Relaxed surfaces of Mn3Co4Si (I4/mmm)

Miller indices refer to the conventional cell with roughly a = 4.0 Å, c = 11.4 Å. A slab's termination, or an adsorbate's site, needn't be the most stable one. Unless it was free, the lattice is the bulk crystal's, which may come from another functional.

A (100) slab (20 Co, 15 Mn and 5 Si atoms, net moment 67.7 μB), relaxed in RPBE:
40
Lattice="4.0393 0 0 0 11.4489 0 0 0 22.3586" pbc="T T F"
Mn 0 0 7.083
Mn 0 2.908 7.071
Mn 0 8.541 7.071
Co 2.02 4.403 7.215
Si 0 5.724 7.237
Co 2.02 7.045 7.215
Co 2.02 1.387 7.253
Co 2.02 10.062 7.253
Mn 2.02 2.846 9.129
Mn 2.02 8.603 9.129
Si 2.02 0 9.189
Co 0 1.409 9.155
Co 0 4.308 9.188
Mn 2.02 5.724 9.206
Co 0 7.141 9.188
Co 0 10.04 9.155
Mn 0 0 11.179
Co 2.02 1.409 11.179
Mn 0 2.863 11.179
Co 2.02 4.297 11.179
Si 0 5.724 11.179
Co 2.02 7.151 11.179
Mn 0 8.586 11.179
Co 2.02 10.039 11.179
Si 2.02 0 13.169
Co 0 1.409 13.204
Mn 2.02 2.846 13.23
Co 0 4.308 13.171
Mn 2.02 5.724 13.153
Co 0 7.141 13.171
Mn 2.02 8.603 13.23
Co 0 10.04 13.204
Co 2.02 1.387 15.105
Co 2.02 4.403 15.143
Si 0 5.724 15.122
Co 2.02 7.045 15.143
Co 2.02 10.062 15.105
Mn 0 0 15.275
Mn 0 2.908 15.287
Mn 0 8.541 15.287

A (100) slab with N added as an adsorbate (40 Co, 30 Mn, 1 N and 10 Si atoms, net moment 133.1 μB), relaxed in RPBE with the first 48 atoms held:
81
Lattice="8.0786 0 0 0 11.4489 0 0 0 22.3586" pbc="T T F"
Mn 0 0 5.833
Mn 4.039 0 5.833
Mn 0 2.908 5.821
Mn 4.039 2.908 5.821
Mn 0 8.541 5.821
Mn 4.039 8.541 5.821
Co 2.02 1.387 6.003
Co 6.059 1.387 6.003
Co 2.02 4.403 5.965
Co 6.059 4.403 5.965
Si 0 5.724 5.987
Si 4.039 5.724 5.987
Co 2.02 7.045 5.965
Co 6.059 7.045 5.965
Co 2.02 10.062 6.003
Co 6.059 10.062 6.003
Si 2.02 0 7.939
Si 6.059 0 7.939
Co 0 1.409 7.905
Co 4.039 1.409 7.905
Mn 2.02 2.846 7.879
Mn 6.059 2.846 7.879
Co 0 4.308 7.938
Co 4.039 4.308 7.938
Co 0 7.141 7.938
Co 4.039 7.141 7.938
Mn 2.02 8.603 7.879
Mn 6.059 8.603 7.879
Co 0 10.04 7.905
Co 4.039 10.04 7.905
Mn 2.02 5.724 7.956
Mn 6.059 5.724 7.956
Mn 0 0 9.929
Mn 4.039 0 9.929
Co 2.02 1.409 9.929
Co 6.059 1.409 9.929
Mn 0 2.863 9.929
Mn 4.039 2.863 9.929
Co 2.02 4.297 9.929
Co 6.059 4.297 9.929
Si 0 5.724 9.929
Si 4.039 5.724 9.929
Co 2.02 7.151 9.929
Co 6.059 7.151 9.929
Mn 0 8.586 9.929
Mn 4.039 8.586 9.929
Co 2.02 10.039 9.929
Co 6.059 10.039 9.929
Si 2.02 0.037 11.868
Co 4.048 1.42 11.947
Co 8.07 1.42 11.947
Co 4.04 4.304 11.912
Co 8.078 4.304 11.912
Mn 2.02 5.705 11.889
Mn 6.059 5.729 11.909
Co 0.001 7.133 11.94
Co 4.039 7.133 11.94
Si 6.059 11.446 11.937
Mn 2.02 2.842 11.961
Mn 6.059 2.853 11.968
Mn 2.02 8.598 11.996
Mn 6.059 8.607 11.995
Co 0.002 10.054 11.975
Co 4.038 10.054 11.975
Co 2.02 1.408 13.813
Co 6.059 1.434 13.845
Co 2.02 4.348 13.851
Co 6.059 4.389 13.884
Si 4.066 5.695 13.883
Si 8.052 5.695 13.883
Co 2.02 6.851 13.946
Co 6.059 7.068 13.898
Co 6.059 10.031 13.876
Co 2.02 10.275 13.864
Mn 4.086 0.047 14.035
Mn 8.032 0.047 14.035
Mn 0.005 2.909 14.04
Mn 4.034 2.909 14.04
Mn 0.042 8.534 14.085
Mn 3.997 8.534 14.085
N 2.02 8.589 14.4

A (100) slab with N added as an adsorbate (40 Co, 30 Mn, 1 N and 10 Si atoms, net moment 133.3 μB), relaxed in RPBE with the first 48 atoms held:
81
Lattice="8.0786 0 0 0 11.4489 0 0 0 22.3586" pbc="T T F"
Mn 0 0 5.833
Mn 4.039 0 5.833
Mn 0 2.908 5.821
Mn 4.039 2.908 5.821
Mn 0 8.541 5.821
Mn 4.039 8.541 5.821
Co 2.02 1.387 6.003
Co 6.059 1.387 6.003
Co 2.02 4.403 5.965
Co 6.059 4.403 5.965
Si 0 5.724 5.987
Si 4.039 5.724 5.987
Co 2.02 7.045 5.965
Co 6.059 7.045 5.965
Co 2.02 10.062 6.003
Co 6.059 10.062 6.003
Si 2.02 0 7.939
Si 6.059 0 7.939
Co 0 1.409 7.905
Co 4.039 1.409 7.905
Mn 2.02 2.846 7.879
Mn 6.059 2.846 7.879
Co 0 4.308 7.938
Co 4.039 4.308 7.938
Co 0 7.141 7.938
Co 4.039 7.141 7.938
Mn 2.02 8.603 7.879
Mn 6.059 8.603 7.879
Co 0 10.04 7.905
Co 4.039 10.04 7.905
Mn 2.02 5.724 7.956
Mn 6.059 5.724 7.956
Mn 0 0 9.929
Mn 4.039 0 9.929
Co 2.02 1.409 9.929
Co 6.059 1.409 9.929
Mn 0 2.863 9.929
Mn 4.039 2.863 9.929
Co 2.02 4.297 9.929
Co 6.059 4.297 9.929
Si 0 5.724 9.929
Si 4.039 5.724 9.929
Co 2.02 7.151 9.929
Co 6.059 7.151 9.929
Mn 0 8.586 9.929
Mn 4.039 8.586 9.929
Co 2.02 10.039 9.929
Co 6.059 10.039 9.929
Si 2.027 0.002 11.941
Si 6.051 0.003 11.942
Co 0 1.386 11.949
Co 0 4.322 11.921
Co 4.039 4.309 11.927
Mn 2.025 5.729 11.891
Mn 6.054 5.729 11.891
Co 0 7.136 11.913
Co 4.04 7.142 11.907
Co 0 10.03 11.947
Co 4.04 1.412 11.992
Mn 2.016 2.847 11.989
Mn 6.063 2.847 11.99
Mn 2.023 8.598 11.966
Mn 6.056 8.598 11.967
Co 4.04 10.042 11.957
Co 2.011 10.014 13.843
Co 6.068 10.014 13.843
Co 1.855 1.406 13.915
Co 6.224 1.406 13.915
Co 2.021 4.442 13.883
Co 6.057 4.442 13.881
Si 4.04 5.749 13.871
Si 0 5.762 13.904
Co 2.028 7.05 13.869
Co 6.052 7.05 13.87
Mn 4.038 0.031 14.041
Mn 4.039 8.523 14.036
Mn 4.038 2.902 14.06
Mn 0 3.153 14.071
Mn 0.001 8.493 14.055
Mn 0 11.193 14.069
N 0 1.444 14.654

A (100) slab with O added as an adsorbate (40 Co, 30 Mn, 1 O and 10 Si atoms, net moment 134.3 μB), relaxed in RPBE with the first 48 atoms held:
81
Lattice="8.0786 0 0 0 11.4489 0 0 0 22.3586" pbc="T T F"
Mn 0 0 5.833
Mn 4.039 0 5.833
Mn 0 2.908 5.821
Mn 4.039 2.908 5.821
Mn 0 8.541 5.821
Mn 4.039 8.541 5.821
Co 2.02 1.387 6.003
Co 6.059 1.387 6.003
Co 2.02 4.403 5.965
Co 6.059 4.403 5.965
Si 0 5.724 5.987
Si 4.039 5.724 5.987
Co 2.02 7.045 5.965
Co 6.059 7.045 5.965
Co 2.02 10.062 6.003
Co 6.059 10.062 6.003
Si 2.02 0 7.939
Si 6.059 0 7.939
Co 0 1.409 7.905
Co 4.039 1.409 7.905
Mn 2.02 2.846 7.879
Mn 6.059 2.846 7.879
Co 0 4.308 7.938
Co 4.039 4.308 7.938
Co 0 7.141 7.938
Co 4.039 7.141 7.938
Mn 2.02 8.603 7.879
Mn 6.059 8.603 7.879
Co 0 10.04 7.905
Co 4.039 10.04 7.905
Mn 2.02 5.724 7.956
Mn 6.059 5.724 7.956
Mn 0 0 9.929
Mn 4.039 0 9.929
Co 2.02 1.409 9.929
Co 6.059 1.409 9.929
Mn 0 2.863 9.929
Mn 4.039 2.863 9.929
Co 2.02 4.297 9.929
Co 6.059 4.297 9.929
Si 0 5.724 9.929
Si 4.039 5.724 9.929
Co 2.02 7.151 9.929
Co 6.059 7.151 9.929
Mn 0 8.586 9.929
Mn 4.039 8.586 9.929
Co 2.02 10.039 9.929
Co 6.059 10.039 9.929
Co 0.003 4.296 11.938
Co 4.041 4.312 11.915
Mn 2.019 5.729 11.897
Mn 6.063 5.723 11.901
Co 0 7.137 11.92
Co 4.043 7.139 11.917
Si 2.025 11.447 11.93
Si 6.062 11.445 11.919
Co 0.005 1.403 11.958
Co 4.033 1.41 11.969
Mn 6.061 2.848 11.97
Mn 2.022 2.852 11.976
Mn 2.018 8.599 11.978
Mn 6.063 8.604 11.982
Co 0.005 10.049 11.965
Co 4.039 10.036 11.952
Co 6.034 1.404 13.848
Co 2.008 10.046 13.85
Co 6.086 10.069 13.843
Co 2.034 1.405 13.892
Co 2.016 4.419 13.871
Co 6.074 4.394 13.883
Si 4.047 5.726 13.872
Si 8.075 5.72 13.885
Co 2.02 7.044 13.886
Co 6.059 7.041 13.885
Mn 4.046 2.926 14.034
Mn 4.047 8.532 14.036
Mn 8.073 8.537 14.043
Mn 4.049 11.442 14.015
Mn 0.007 2.929 14.082
Mn 8.066 11.44 14.073
O 0.589 1.454 15.094

A (100) slab with O added as an adsorbate (40 Co, 30 Mn, 1 O and 10 Si atoms, net moment 135 μB), relaxed in RPBE with the first 48 atoms held:
81
Lattice="8.0786 0 0 0 11.4489 0 0 0 22.3586" pbc="T T F"
Mn 0 0 5.833
Mn 4.039 0 5.833
Mn 0 2.908 5.821
Mn 4.039 2.908 5.821
Mn 0 8.541 5.821
Mn 4.039 8.541 5.821
Co 2.02 1.387 6.003
Co 6.059 1.387 6.003
Co 2.02 4.403 5.965
Co 6.059 4.403 5.965
Si 0 5.724 5.987
Si 4.039 5.724 5.987
Co 2.02 7.045 5.965
Co 6.059 7.045 5.965
Co 2.02 10.062 6.003
Co 6.059 10.062 6.003
Si 2.02 0 7.939
Si 6.059 0 7.939
Co 0 1.409 7.905
Co 4.039 1.409 7.905
Mn 2.02 2.846 7.879
Mn 6.059 2.846 7.879
Co 0 4.308 7.938
Co 4.039 4.308 7.938
Co 0 7.141 7.938
Co 4.039 7.141 7.938
Mn 2.02 8.603 7.879
Mn 6.059 8.603 7.879
Co 0 10.04 7.905
Co 4.039 10.04 7.905
Mn 2.02 5.724 7.956
Mn 6.059 5.724 7.956
Mn 0 0 9.929
Mn 4.039 0 9.929
Co 2.02 1.409 9.929
Co 6.059 1.409 9.929
Mn 0 2.863 9.929
Mn 4.039 2.863 9.929
Co 2.02 4.297 9.929
Co 6.059 4.297 9.929
Si 0 5.724 9.929
Si 4.039 5.724 9.929
Co 2.02 7.151 9.929
Co 6.059 7.151 9.929
Mn 0 8.586 9.929
Mn 4.039 8.586 9.929
Co 2.02 10.039 9.929
Co 6.059 10.039 9.929
Si 2.019 0.008 11.942
Si 6.059 0.008 11.942
Co 0 4.31 11.925
Co 4.039 4.311 11.921
Mn 2.022 5.728 11.897
Mn 6.057 5.728 11.897
Co 0 7.138 11.916
Co 4.039 7.142 11.913
Co 0 10.029 11.943
Co 0 1.398 11.951
Co 4.039 1.413 11.986
Mn 2.018 2.844 11.987
Mn 6.061 2.844 11.987
Mn 2.021 8.6 11.974
Mn 6.058 8.6 11.974
Co 4.039 10.042 11.955
Co 1.999 10.048 13.844
Co 6.08 10.048 13.844
Co 1.942 1.418 13.946
Co 6.137 1.418 13.946
Co 2.012 4.42 13.886
Co 6.067 4.42 13.886
Si 0 5.736 13.888
Si 4.039 5.736 13.869
Co 2.023 7.05 13.876
Co 6.056 7.05 13.876
Mn 4.039 0.016 14.016
Mn 4.039 2.925 14.042
Mn 0 8.528 14.045
Mn 4.039 8.533 14.033
Mn 0 11.359 14.014
Mn 0 3.027 14.055
O 0 1.458 15.051

A (100) slab (40 Co, 30 Mn and 10 Si atoms, net moment 135.4 μB), relaxed in RPBE with the first 48 atoms held:
80
Lattice="8.0786 0 0 0 11.4489 0 0 0 22.3586" pbc="T T F"
Mn 0 0 5.833
Mn 4.039 0 5.833
Mn 0 2.908 5.821
Mn 4.039 2.908 5.821
Mn 0 8.541 5.821
Mn 4.039 8.541 5.821
Co 2.02 1.387 6.003
Co 6.059 1.387 6.003
Co 2.02 4.403 5.965
Co 6.059 4.403 5.965
Si 0 5.724 5.987
Si 4.039 5.724 5.987
Co 2.02 7.045 5.965
Co 6.059 7.045 5.965
Co 2.02 10.062 6.003
Co 6.059 10.062 6.003
Si 2.02 0 7.939
Si 6.059 0 7.939
Co 0 1.409 7.905
Co 4.039 1.409 7.905
Mn 2.02 2.846 7.879
Mn 6.059 2.846 7.879
Co 0 4.308 7.938
Co 4.039 4.308 7.938
Co 0 7.141 7.938
Co 4.039 7.141 7.938
Mn 2.02 8.603 7.879
Mn 6.059 8.603 7.879
Co 0 10.04 7.905
Co 4.039 10.04 7.905
Mn 2.02 5.724 7.956
Mn 6.059 5.724 7.956
Mn 0 0 9.929
Mn 4.039 0 9.929
Co 2.02 1.409 9.929
Co 6.059 1.409 9.929
Mn 0 2.863 9.929
Mn 4.039 2.863 9.929
Co 2.02 4.297 9.929
Co 6.059 4.297 9.929
Si 0 5.724 9.929
Si 4.039 5.724 9.929
Co 2.02 7.151 9.929
Co 6.059 7.151 9.929
Mn 0 8.586 9.929
Mn 4.039 8.586 9.929
Co 2.02 10.039 9.929
Co 6.059 10.039 9.929
Si 2.02 0.001 11.922
Si 6.059 0 11.92
Co 0 4.309 11.919
Co 4.04 4.309 11.919
Mn 2.02 5.725 11.903
Mn 6.059 5.725 11.903
Co 0.001 7.141 11.919
Co 4.04 7.141 11.919
Co 0.001 1.409 11.954
Co 4.039 1.409 11.954
Mn 2.02 2.846 11.981
Mn 6.059 2.846 11.98
Mn 2.02 8.603 11.98
Mn 6.059 8.603 11.98
Co 0.001 10.04 11.953
Co 4.039 10.04 11.954
Co 2.021 1.389 13.861
Co 6.058 1.387 13.855
Co 2.02 4.403 13.891
Co 6.06 4.403 13.891
Si 0.001 5.725 13.871
Si 4.04 5.725 13.871
Co 2.021 7.047 13.891
Co 6.06 7.047 13.89
Co 2.02 10.062 13.858
Co 6.06 10.062 13.855
Mn 0 -0.001 14.023
Mn 4.04 0.001 14.023
Mn 0.001 2.91 14.036
Mn 4.04 2.91 14.038
Mn 0 8.54 14.037
Mn 4.041 8.54 14.037
